Relaxed structures from a DFT study of an O vacancy holding one H in amorphous InGaZnO4 of low density (4.75 g/cm³)

They can include metastable forms and reference structures, such as a clean host or a free molecule. Learned potentials proposed many of the starting structures, and made any amorphous part.

A periodic cell (Ga24HIn24O95Zn24, charge +1), relaxed in r2SCAN:
168
Lattice="13.9184 0 0 0 13.9184 0 0 0 13.9184" pbc="T T T"
O 4.191 0.552 0.038
O 6.427 2.194 0.119
In 13.196 4.216 0.163
H 1.493 6.755 0.166
Ga 10.326 10.731 0.414
O 12.2 11.546 0.44
O 9.72 12.525 0.502
O 13.234 8.788 0.605
O 5.875 11.818 0.578
O 0.545 0.252 0.662
In 0.323 10.615 0.78
In 6.074 0.129 0.974
O 11.411 0.699 0.989
O 9.065 2.82 0.978
O 6.657 5.177 1.151
O 10.45 6.99 1.286
In 7.072 10.363 1.321
O 13.338 5.72 1.542
Ga 13.138 1.076 1.619
Zn 7.32 3.395 1.566
O 12.768 2.885 1.668
In 0.491 7.441 1.712
O 4.622 7.798 1.667
O 7.459 8.432 1.836
O 2.394 12.336 1.919
Zn 9.731 13.803 1.969
In 10.731 2.754 2.119
O 1.886 9.071 2.123
O 10.346 10.03 2.155
O 7.762 0.293 2.332
Zn 11.978 11.388 2.414
Zn 11.72 5.956 2.458
In 6.367 6.731 2.482
In 9.353 8.016 2.712
Ga 3.565 8.732 2.822
O 13.828 11.065 2.768
O 5.27 13.252 2.928
O 7.822 11.414 2.995
Ga 3.837 12.143 3.025
O 10.681 12.495 3.216
O 13.366 0.473 3.316
O 10.806 4.444 3.275
O 4.522 10.379 3.303
O 10.261 1.272 3.545
O 7.344 3.218 3.478
Ga 6.99 12.95 3.536
O 8.254 6.272 3.608
In 0.81 12.846 3.563
O 13.783 7.908 3.672
Ga 9.512 11.023 3.725
Zn 0.774 9.579 3.756
O 5.472 5.685 4.04
O 10.918 6.987 4.02
In 8.337 1.617 4.237
Ga 9.796 5.512 4.339
O 9.102 9.268 4.339
O 3.51 8.03 4.521
O 2.718 12.619 4.499
In 11.715 13.762 4.578
Zn 12.22 8.145 4.705
In 7.072 4.637 4.95
Ga 5.284 9.941 4.99
O 7.46 13.821 5.043
O 13.348 12.529 5.149
O 6.311 8.401 5.201
O 1.322 10.205 5.494
O 9.917 11.494 5.481
O 6.818 10.875 5.608
In 5.008 6.77 5.73
Ga 7.897 9.261 5.702
O 9.087 4.774 5.834
Ga 2.649 11.524 5.94
O 12.129 9.506 5.962
O 7.62 2.409 6.161
O 4.007 10.316 6.222
Zn 13.428 10.972 6.222
O 10.708 0.375 6.277
In 2.557 8.637 6.326
Ga 10.587 10.193 6.616
O 6.348 5.485 6.733
In 6.79 0.64 6.926
Zn 9.645 12.81 6.896
O 5.284 12.978 7.02
O 9.069 9.208 7.115
Ga 6.65 11.742 7.237
O 3.799 7.299 7.274
In 8.844 3.521 7.437
O 2.302 12.112 7.619
O 7.951 12.977 7.706
Zn 11.261 1.057 7.912
O 13.633 11.142 8.095
O 10.588 11.379 8.113
Zn 3.818 13.107 8.151
O 1.96 9.064 8.275
O 10.219 2.494 8.469
O 6.916 10.455 8.518
Zn 6.423 5.446 8.622
Ga 1.395 10.765 8.641
O 6.055 1.277 8.726
Zn 8.878 10.317 8.761
Zn 3.637 8.261 9.015
Zn 12.306 12.164 9.018
O 12.33 0.232 9.193
O 7.739 3.832 9.171
O 5.09 4.191 9.4
Ga 6.257 2.826 9.661
O 3.642 0.003 9.837
O 4.292 9.876 9.96
O 7.215 6.544 10.083
Ga 5.974 10.52 10.085
Zn 5.683 0.048 10.178
O 0.639 2.134 10.243
O 4.461 6.98 10.212
Zn 9.923 2.891 10.322
Zn 2.421 1.376 10.429
O 9.98 4.96 10.441
O 1.756 11.091 10.414
Ga 12.821 1.453 10.471
O 9.53 9.883 10.48
O 11.893 3.002 10.823
O 12.515 11.281 10.771
O 6.16 12.219 10.778
In 3.996 5.015 10.897
O 2.038 5.64 11.008
Ga 5.959 7.555 11.037
Zn 2.693 12.659 10.983
Ga 8.435 5.642 11.093
Ga 10.846 10.886 11.246
O 6 1.823 11.285
O 6.701 9.233 11.264
O 3.111 2.945 11.351
In 1.105 3.81 11.418
In 11.791 5.056 11.376
Zn 3.224 10.078 11.598
Zn 0.229 10.721 11.562
O 0.003 8.726 11.796
O 10.178 12.497 11.814
O 9.057 2.056 11.872
O 1.96 0.242 12.109
O 12.847 0.509 12.102
In 8.633 8.968 12.097
O 13.667 5.247 12.241
In 1.34 7.178 12.214
O 11.596 7.031 12.327
O 7.723 4.499 12.37
O 3.739 11.824 12.434
Ga 7.428 1.596 12.515
O 8.855 6.957 12.472
O 2.98 8.464 12.586
Zn 5.622 12.178 12.631
O 4.754 4.439 12.796
O 5.835 7.015 12.818
O 10.908 9.688 12.813
Ga 0.501 1.021 12.915
In 4.503 2.346 12.881
Ga 12.432 8.545 12.866
Zn 8.546 12.468 12.859
O 7.14 13.723 12.972
O 1.149 11.481 13.135
O 0.624 2.834 13.214
Zn 9.366 3.499 13.158
Ga 6.317 5.276 13.306
In 11.506 13.304 13.272
O 10.961 4.639 13.389
Ga 10.313 6.439 13.522
O 8.466 10.405 13.602
Zn 4.311 7.816 13.725
In 2.578 12.999 13.859

A periodic cell (Ga24HIn24O95Zn24, charge +1), relaxed in HSE06:
168
Lattice="13.9184 0 0 0 13.9184 0 0 0 13.9184" pbc="T T T"
O 4.198 0.553 0.017
O 6.43 2.187 0.101
H 1.476 6.739 0.146
In 13.202 4.228 0.171
Ga 10.34 10.73 0.42
O 12.196 11.561 0.46
O 9.726 12.518 0.521
O 13.258 8.792 0.588
O 5.924 11.805 0.56
O 0.535 0.273 0.678
In 0.283 10.637 0.759
In 6.073 0.122 0.947
O 11.414 0.69 1.02
O 9.074 2.862 1.007
O 6.626 5.176 1.147
O 10.448 6.986 1.302
In 7.113 10.365 1.32
Ga 13.135 1.097 1.636
Zn 7.307 3.4 1.571
O 13.346 5.723 1.55
O 12.737 2.895 1.656
In 0.485 7.446 1.711
O 4.63 7.8 1.676
O 7.462 8.435 1.842
O 2.397 12.359 1.908
Zn 9.734 13.795 1.992
O 1.896 9.031 2.134
In 10.721 2.764 2.155
O 10.346 10.038 2.165
O 7.746 0.293 2.31
Zn 11.974 11.383 2.439
Zn 11.724 5.954 2.477
In 6.367 6.732 2.466
In 9.349 8.007 2.719
O 13.842 11.073 2.746
Ga 3.569 8.713 2.837
O 5.258 13.237 2.887
O 7.822 11.423 2.995
Ga 3.827 12.137 3.019
O 13.381 0.495 3.332
O 10.821 4.442 3.312
O 4.501 10.374 3.325
O 10.684 12.495 3.252
O 7.311 3.219 3.491
In 0.81 12.853 3.548
Ga 6.971 12.957 3.508
O 10.234 1.282 3.564
O 8.258 6.258 3.593
O 13.77 7.906 3.662
Zn 0.772 9.573 3.734
Ga 9.5 11.016 3.735
O 5.479 5.712 4.032
O 10.906 6.989 4.04
In 8.3 1.616 4.222
O 9.068 9.26 4.327
Ga 9.796 5.515 4.351
O 3.498 8.011 4.531
O 2.702 12.606 4.486
In 11.737 13.772 4.577
Zn 12.235 8.111 4.739
In 7.065 4.663 4.934
Ga 5.28 9.94 5.004
O 7.398 13.841 5.012
O 13.35 12.508 5.112
O 6.295 8.401 5.237
O 1.318 10.182 5.483
O 9.889 11.456 5.494
O 6.812 10.861 5.623
In 4.995 6.766 5.729
Ga 7.891 9.254 5.711
O 9.063 4.79 5.837
Ga 2.63 11.505 5.92
O 12.123 9.492 5.975
O 7.652 2.377 6.16
O 3.987 10.307 6.213
Zn 13.425 10.963 6.214
O 10.788 0.333 6.301
In 2.554 8.63 6.324
Ga 10.581 10.169 6.623
O 6.324 5.471 6.716
In 6.785 0.639 6.915
Zn 9.682 12.795 6.903
O 5.297 12.976 7.042
O 9.07 9.175 7.115
Ga 6.672 11.754 7.237
O 3.776 7.279 7.26
In 8.846 3.515 7.414
O 2.295 12.109 7.592
O 7.967 12.999 7.668
Zn 11.307 1.113 7.905
O 13.645 11.161 8.083
O 10.59 11.357 8.112
Zn 3.788 13.133 8.116
O 1.959 9.065 8.262
O 10.246 2.541 8.441
O 6.942 10.479 8.526
Zn 6.429 5.426 8.614
Ga 1.399 10.764 8.627
O 6.035 1.272 8.704
Zn 8.898 10.287 8.769
Zn 3.636 8.238 9.004
Zn 12.319 12.173 9.018
O 7.727 3.805 9.13
O 12.338 0.251 9.203
O 5.083 4.183 9.399
Ga 6.245 2.815 9.635
O 3.612 0.005 9.818
O 4.314 9.839 9.962
O 7.218 6.536 10.084
Ga 5.981 10.512 10.076
Zn 5.654 0.047 10.159
O 4.463 6.96 10.215
O 0.626 2.152 10.269
Zn 9.914 2.914 10.302
Zn 2.408 1.385 10.434
O 9.981 4.986 10.446
O 1.77 11.089 10.397
Ga 12.813 1.461 10.494
O 9.543 9.897 10.503
O 11.873 3.002 10.822
O 12.521 11.271 10.759
O 6.125 12.212 10.766
In 3.992 5.003 10.89
O 2.043 5.632 11.046
Ga 5.958 7.547 11.028
Zn 2.683 12.665 10.989
Ga 8.451 5.678 11.112
O 6.714 9.222 11.248
O 5.994 1.821 11.267
Ga 10.864 10.891 11.268
O 3.108 2.943 11.367
In 1.109 3.81 11.445
In 11.782 5.045 11.385
Zn 0.243 10.714 11.541
Zn 3.236 10.078 11.586
O 0.019 8.714 11.788
O 10.21 12.5 11.848
O 9.038 2.083 11.864
O 1.945 0.242 12.12
O 12.839 0.531 12.133
In 8.63 8.982 12.091
O 13.649 5.214 12.236
In 1.366 7.193 12.216
O 11.614 7.026 12.34
O 7.742 4.54 12.386
O 3.725 11.826 12.44
Ga 7.419 1.591 12.493
O 8.883 6.991 12.474
O 2.993 8.466 12.587
Zn 5.612 12.168 12.624
O 4.767 4.431 12.773
O 5.836 7.016 12.81
O 10.943 9.7 12.822
Ga 0.5 1.035 12.933
In 4.513 2.348 12.874
Ga 12.448 8.54 12.854
Zn 8.567 12.484 12.877
O 7.146 13.723 12.955
O 1.133 11.491 13.134
O 0.632 2.845 13.239
Zn 9.361 3.503 13.172
Ga 6.314 5.279 13.3
In 11.514 13.316 13.303
O 10.958 4.652 13.39
Ga 10.329 6.45 13.532
O 8.493 10.392 13.605
Zn 4.322 7.817 13.731
In 2.576 13.002 13.854

A periodic cell (Ga24HIn24O95Zn24, net moment 1 μB), relaxed in r2SCAN:
168
Lattice="13.9184 0 0 0 13.9184 0 0 0 13.9184" pbc="T T T"
O 4.16 0.532 0.011
H 1.486 6.663 0.001
O 6.337 2.199 0.067
Ga 10.347 10.72 0.416
O 12.235 11.467 0.417
O 9.776 12.538 0.517
In 0.209 4.224 0.579
O 5.845 11.828 0.565
O 0.573 0.206 0.671
O 13.27 8.614 0.716
In 0.444 10.389 0.825
O 8.972 2.652 0.915
In 6.041 0.142 0.962
O 11.459 0.726 0.96
O 6.629 5.172 1.093
O 10.446 7.177 1.235
In 7.063 10.396 1.317
O 12.858 2.907 1.517
Zn 7.273 3.373 1.513
Ga 13.181 1.094 1.595
O 4.622 7.831 1.645
In 10.777 2.845 1.825
O 7.448 8.464 1.84
O 2.425 12.308 1.916
Zn 9.753 13.877 1.934
O 1.118 5.341 1.966
In 0.362 7.215 2.017
O 1.818 8.99 2.154
O 10.355 10.07 2.175
O 7.756 0.309 2.292
Zn 11.729 6.088 2.267
In 6.364 6.737 2.425
Zn 12.017 11.441 2.378
In 9.339 8.07 2.737
O 13.852 11.06 2.748
Ga 3.533 8.726 2.801
O 5.282 13.269 2.934
O 10.856 4.528 3.017
O 7.841 11.445 2.978
Ga 3.859 12.149 3.032
O 10.718 12.551 3.196
O 13.427 0.529 3.301
O 4.515 10.38 3.287
O 10.317 1.392 3.425
O 7.311 3.236 3.423
O 8.277 6.26 3.534
In 0.83 12.852 3.515
Ga 7.014 12.983 3.521
Ga 9.539 11.073 3.703
Zn 0.735 9.601 3.789
O 5.5 5.724 4.02
O 10.924 7.01 3.979
O 13.857 7.898 3.972
In 8.392 1.674 4.147
Ga 9.852 5.488 4.2
O 9.11 9.319 4.357
O 3.562 8.078 4.521
O 2.728 12.64 4.493
In 11.743 13.858 4.521
Zn 12.179 8.123 4.802
In 7.115 4.672 4.892
Ga 5.26 9.933 4.98
O 7.526 13.878 5.003
O 13.347 12.565 5.099
O 6.329 8.428 5.23
O 1.316 10.245 5.51
O 9.898 11.555 5.464
O 6.794 10.915 5.575
O 9.172 4.715 5.697
In 5.035 6.788 5.721
Ga 7.895 9.324 5.71
Ga 2.646 11.541 5.932
O 12.105 9.561 5.975
O 7.631 2.457 6.09
O 10.755 0.45 6.244
O 3.998 10.331 6.222
Zn 13.413 11.028 6.202
In 2.531 8.64 6.295
Ga 10.569 10.264 6.609
O 6.425 5.523 6.695
Zn 9.659 12.9 6.847
In 6.802 0.701 6.869
O 5.298 13.032 6.963
O 9.064 9.275 7.124
O 3.786 7.301 7.242
Ga 6.667 11.799 7.196
In 8.873 3.537 7.363
O 2.294 12.131 7.611
O 7.962 13.041 7.662
Zn 11.287 1.088 7.915
O 13.624 11.182 8.077
O 10.577 11.456 8.1
Zn 3.828 13.119 8.087
O 1.941 9.074 8.249
O 10.248 2.546 8.429
O 6.94 10.524 8.489
Zn 6.481 5.469 8.589
Ga 1.378 10.776 8.626
O 6.061 1.326 8.675
Zn 8.897 10.408 8.769
Zn 3.628 8.284 8.972
Zn 12.291 12.165 9.035
O 7.767 3.843 9.111
O 12.304 0.229 9.22
O 5.134 4.257 9.386
Ga 6.266 2.861 9.642
O 3.623 0.011 9.768
O 4.286 9.932 9.853
O 7.229 6.591 10.047
Ga 5.967 10.56 10.037
Zn 5.653 0.083 10.114
O 4.43 7.014 10.193
O 0.594 2.12 10.309
Zn 9.864 2.933 10.282
Zn 2.381 1.355 10.374
O 1.734 11.087 10.404
Ga 12.789 1.416 10.533
O 9.536 9.931 10.487
O 10 4.94 10.602
O 6.143 12.259 10.729
In 3.927 5.04 10.826
O 12.544 11.275 10.778
O 11.795 2.901 10.892
Zn 2.719 12.647 10.925
O 1.944 5.65 10.964
Ga 5.946 7.564 11.009
Ga 8.428 5.677 11.091
O 5.924 1.821 11.24
O 3.129 2.948 11.187
O 6.662 9.265 11.23
Ga 10.895 10.848 11.294
In 1.125 3.788 11.465
Zn 3.257 10.102 11.516
Zn 0.239 10.688 11.607
O 8.929 2.069 11.79
In 11.749 4.816 11.761
O 10.249 12.482 11.846
O 13.888 8.722 11.872
O 2 0.184 12.068
In 8.591 9.027 12.079
O 12.935 0.524 12.175
O 7.563 4.528 12.272
In 1.395 7.228 12.255
O 11.621 6.905 12.442
O 8.782 7.022 12.449
O 3.765 11.822 12.382
Ga 7.335 1.572 12.471
O 13.653 4.94 12.544
O 3.029 8.536 12.533
Zn 5.642 12.204 12.601
In 4.384 2.345 12.84
O 4.616 4.452 12.771
O 5.79 7.028 12.787
O 10.917 9.624 12.834
Ga 0.621 1.024 12.944
Zn 8.611 12.532 12.878
Ga 12.43 8.435 12.972
O 7.133 13.704 12.965
Zn 9.109 3.505 13.117
O 1.174 11.389 13.198
O 1.181 2.742 13.332
Ga 6.192 5.27 13.263
In 11.606 13.259 13.299
Ga 10.18 6.468 13.536
O 10.585 4.654 13.556
O 8.474 10.442 13.606
Zn 4.293 7.859 13.713
In 2.59 12.924 13.837

A periodic cell (Ga24HIn24O95Zn24, net moment 1 μB), relaxed in HSE06:
168
Lattice="13.9184 0 0 0 13.9184 0 0 0 13.9184" pbc="T T T"
O 6.351 2.194 0.05
Ga 10.368 10.721 0.421
O 12.239 11.483 0.44
O 5.899 11.821 0.546
O 9.784 12.533 0.536
In 0.185 4.226 0.578
O 0.559 0.227 0.688
O 13.303 8.611 0.698
In 0.439 10.394 0.829
In 6.046 0.138 0.931
O 11.461 0.725 0.996
O 8.986 2.71 0.953
O 6.597 5.177 1.092
O 10.425 7.165 1.25
In 7.11 10.403 1.312
O 12.84 2.92 1.537
Zn 7.262 3.388 1.528
Ga 13.18 1.114 1.621
O 4.619 7.841 1.652
O 7.441 8.471 1.847
In 10.77 2.838 1.891
O 1.13 5.35 1.922
O 2.425 12.332 1.906
In 0.377 7.214 2.008
Zn 9.756 13.863 1.963
O 1.823 8.984 2.154
O 10.351 10.075 2.183
O 7.743 0.312 2.269
Zn 11.712 6.081 2.287
In 6.352 6.744 2.409
Zn 12.014 11.432 2.399
In 9.326 8.062 2.741
O 13.864 11.063 2.743
Ga 3.53 8.721 2.814
O 5.269 13.26 2.892
O 7.839 11.457 2.978
Ga 3.846 12.15 3.027
O 10.855 4.521 3.066
O 10.722 12.546 3.23
O 13.433 0.537 3.322
O 4.49 10.383 3.311
O 7.277 3.238 3.446
O 10.285 1.388 3.458
O 8.268 6.252 3.525
In 0.826 12.855 3.512
Ga 6.994 12.994 3.49
Ga 9.527 11.066 3.712
Zn 0.733 9.588 3.778
O 5.497 5.752 4.007
O 10.9 7.014 3.999
O 13.85 7.885 3.95
In 8.354 1.674 4.143
Ga 9.84 5.496 4.219
O 9.07 9.312 4.343
O 3.531 8.061 4.523
O 2.711 12.63 4.485
In 11.761 13.85 4.533
Zn 12.196 8.083 4.825
In 7.1 4.703 4.878
Ga 5.256 9.94 4.994
O 7.462 13.896 4.972
O 13.351 12.543 5.079
O 6.303 8.429 5.26
O 1.311 10.223 5.504
O 9.88 11.517 5.474
O 6.789 10.9 5.594
O 9.137 4.746 5.714
In 5.01 6.785 5.712
Ga 7.883 9.31 5.718
Ga 2.626 11.525 5.917
O 12.099 9.539 5.982
O 7.671 2.422 6.097
O 3.978 10.323 6.214
Zn 13.408 11.01 6.2
O 10.825 0.404 6.272
In 2.528 8.636 6.298
Ga 10.562 10.231 6.611
O 6.384 5.513 6.676
In 6.8 0.696 6.86
Zn 9.697 12.873 6.862
O 5.31 13.029 6.987
O 9.062 9.238 7.121
O 3.761 7.283 7.227
Ga 6.687 11.808 7.199
In 8.876 3.536 7.35
O 2.288 12.127 7.59
O 7.978 13.059 7.628
Zn 11.329 1.141 7.912
O 13.636 11.196 8.07
O 10.582 11.425 8.096
Zn 3.799 13.147 8.057
O 1.939 9.074 8.24
O 10.273 2.591 8.408
O 6.965 10.545 8.498
Zn 6.472 5.454 8.579
Ga 1.382 10.775 8.618
O 6.042 1.319 8.652
Zn 8.918 10.37 8.775
Zn 3.625 8.257 8.965
Zn 12.305 12.173 9.037
O 7.748 3.825 9.07
O 12.311 0.247 9.231
O 5.116 4.241 9.376
Ga 6.253 2.851 9.611
O 3.599 0.013 9.756
O 4.306 9.895 9.856
O 7.227 6.58 10.046
Ga 5.972 10.551 10.027
Zn 5.632 0.083 10.098
O 4.433 6.99 10.195
O 0.586 2.133 10.326
Zn 9.875 2.958 10.271
Zn 2.371 1.363 10.385
O 1.748 11.087 10.393
O 9.552 9.945 10.509
Ga 12.783 1.425 10.552
O 10.005 4.968 10.585
O 6.111 12.251 10.716
In 3.921 5.022 10.815
O 12.553 11.264 10.768
O 11.794 2.915 10.888
Zn 2.715 12.653 10.932
O 1.946 5.633 10.967
Ga 5.945 7.555 11.002
Ga 8.443 5.703 11.099
O 5.931 1.822 11.22
O 3.123 2.941 11.217
O 6.674 9.253 11.213
Ga 10.916 10.853 11.316
In 1.122 3.787 11.483
Zn 3.267 10.102 11.508
Zn 0.254 10.684 11.596
In 11.744 4.829 11.749
O 8.927 2.096 11.79
O 13.912 8.711 11.856
O 10.285 12.485 11.882
O 1.977 0.177 12.082
In 8.587 9.042 12.07
O 12.92 0.543 12.2
In 1.421 7.232 12.237
O 7.589 4.564 12.288
Ga 7.339 1.574 12.448
O 11.637 6.917 12.441
O 8.808 7.056 12.438
O 3.756 11.823 12.391
O 13.633 4.913 12.541
O 3.041 8.532 12.524
Zn 5.636 12.197 12.592
O 4.641 4.446 12.742
In 4.411 2.35 12.833
O 5.793 7.032 12.782
O 10.959 9.638 12.845
Zn 8.635 12.548 12.893
O 7.146 13.709 12.943
Ga 0.612 1.029 12.96
Ga 12.46 8.437 12.957
Zn 9.121 3.514 13.136
O 1.166 11.39 13.21
O 1.155 2.747 13.342
Ga 6.198 5.278 13.255
In 11.617 13.27 13.337
O 10.587 4.685 13.526
Ga 10.197 6.492 13.531
O 8.504 10.429 13.606
Zn 4.298 7.857 13.716
In 2.587 12.927 13.832
O 4.174 0.534 13.903
H 1.494 6.636 13.882

A periodic cell (Ga24HIn24O95Zn24, charge -1), relaxed in r2SCAN:
168
Lattice="13.9184 0 0 0 13.9184 0 0 0 13.9184" pbc="T T T"
O 11.965 11.6 0.012
O 4.144 0.549 0.098
O 6.376 2.218 0.174
Ga 10.192 10.883 0.21
In 13.685 4.295 0.431
O 9.549 12.692 0.387
O 0.6 0.268 0.623
O 5.836 11.843 0.633
O 12.979 9.026 0.732
In 0.995 9.786 0.718
O 11.454 0.793 0.918
O 9.036 2.786 0.996
In 6.058 0.119 1.064
O 6.65 5.206 1.155
O 10.47 6.991 1.32
In 7.136 10.427 1.294
Ga 13.176 1.011 1.633
Zn 7.313 3.41 1.593
O 12.896 2.861 1.68
O 4.677 7.764 1.687
O 13.63 5.815 1.794
Zn 12.287 10.927 1.805
O 7.503 8.492 1.863
O 10.291 9.993 1.877
Zn 9.794 13.776 1.949
In 10.8 2.752 2.012
O 2.496 12.341 1.97
O 1.932 8.757 2.313
O 7.738 0.296 2.415
Zn 11.853 6.048 2.357
In 6.443 6.782 2.477
O 0.109 10.809 2.617
In 9.427 8.082 2.696
Ga 3.671 8.727 2.849
O 11.037 12.336 2.847
O 8.039 11.472 2.882
O 10.907 4.482 3.146
Ga 3.907 12.155 3.109
O 5.369 13.223 3.072
In 1.354 6.201 3.183
O 4.594 10.381 3.218
O 13.435 0.326 3.281
O 10.287 1.21 3.418
O 7.373 3.269 3.515
Ga 9.788 11.052 3.482
In 0.848 12.629 3.486
O 8.387 6.316 3.615
Ga 7.094 12.843 3.658
Zn 0.742 9.433 3.794
O 5.557 5.82 4.09
O 11.148 6.985 4.072
In 8.381 1.61 4.173
Ga 9.949 5.516 4.284
O 9.286 9.373 4.29
In 11.747 13.49 4.484
O 2.754 12.528 4.558
O 3.781 8.342 4.668
O 0.429 7.756 4.819
In 7.174 4.757 4.932
Ga 5.215 9.817 4.935
Zn 12.397 7.967 5.072
O 13.437 12.392 5.106
O 7.752 13.746 5.108
O 10.227 11.677 5.233
O 6.454 8.452 5.289
O 6.785 11.019 5.31
O 1.478 10.192 5.514
Ga 7.968 9.504 5.555
O 9.199 4.738 5.777
In 5.083 6.869 5.826
Ga 2.787 11.435 6.025
O 10.729 0.415 6.116
O 12.145 9.511 6.085
O 7.668 2.324 6.162
In 2.085 8.278 6.229
Zn 13.549 10.902 6.24
O 4.405 10.619 6.365
Zn 9.459 12.924 6.547
Ga 10.653 10.423 6.59
O 6.415 5.53 6.754
O 5.23 13.201 6.939
In 6.926 0.542 6.99
O 9.019 9.64 7.037
Ga 6.188 11.596 7.013
O 3.587 7.208 7.186
In 8.882 3.468 7.387
O 7.87 12.62 7.598
O 2.389 12.052 7.704
Zn 11.237 0.957 7.811
O 10.648 11.676 7.984
O 13.682 11.168 8.103
Zn 3.789 13.244 8.114
O 1.892 9.033 8.213
O 6.581 10.46 8.412
O 10.182 2.386 8.466
Zn 6.473 5.404 8.644
Zn 8.637 10.905 8.589
Ga 1.406 10.738 8.704
O 6.278 1.2 8.829
Zn 3.512 8.22 8.96
Zn 12.334 12.223 8.954
O 12.367 0.298 9.139
O 7.766 3.816 9.127
O 5.121 4.168 9.428
Ga 6.302 2.808 9.694
O 3.634 0.036 9.845
O 7.169 6.548 10.099
O 4.125 9.762 10.112
Ga 5.793 10.495 10.053
O 0.615 2.188 10.242
O 4.39 6.96 10.167
Zn 5.672 0.037 10.251
Zn 9.86 2.94 10.295
O 9.337 10.215 10.277
Zn 2.381 1.379 10.449
Ga 12.787 1.52 10.428
O 9.944 5.003 10.498
O 1.65 11.091 10.501
O 12.48 11.324 10.723
O 11.83 3.041 10.793
O 6.057 12.169 10.806
In 3.94 4.999 10.884
O 1.966 5.678 10.959
Ga 5.879 7.558 11.008
Zn 2.688 12.645 10.966
Ga 8.414 5.72 11.148
Ga 10.765 11.018 11.115
O 6.628 9.226 11.186
O 5.923 1.855 11.322
O 3.093 2.955 11.323
In 1.087 3.845 11.422
In 11.716 5.009 11.572
Zn 3.047 10.075 11.728
Zn 0.096 10.829 11.745
O 10.087 12.645 11.676
O 8.949 2.11 11.863
In 8.621 9.1 11.887
O 13.914 8.739 11.995
O 1.915 0.21 12.082
O 12.839 0.626 12.081
O 7.616 4.577 12.371
O 13.617 5.16 12.38
In 1.21 7.075 12.398
O 8.796 7.097 12.447
O 11.603 7.061 12.424
O 3.664 11.84 12.472
Ga 7.346 1.622 12.557
O 10.724 9.694 12.591
Zn 5.541 12.184 12.684
Zn 8.444 12.559 12.698
O 4.659 4.433 12.827
O 5.652 7.017 12.791
Ga 0.505 1.071 12.903
In 4.425 2.333 12.927
O 2.683 8.679 13.038
Ga 12.327 8.655 12.978
O 7.003 13.754 12.952
Zn 9.214 3.546 13.182
In 11.385 13.449 13.165
O 0.861 2.853 13.274
Ga 6.204 5.299 13.325
O 1.112 11.335 13.34
O 10.713 4.721 13.431
O 8.349 10.519 13.443
Ga 10.222 6.53 13.532
Zn 4.193 7.81 13.769
H 1.712 6.215 13.877
In 2.465 12.972 13.906
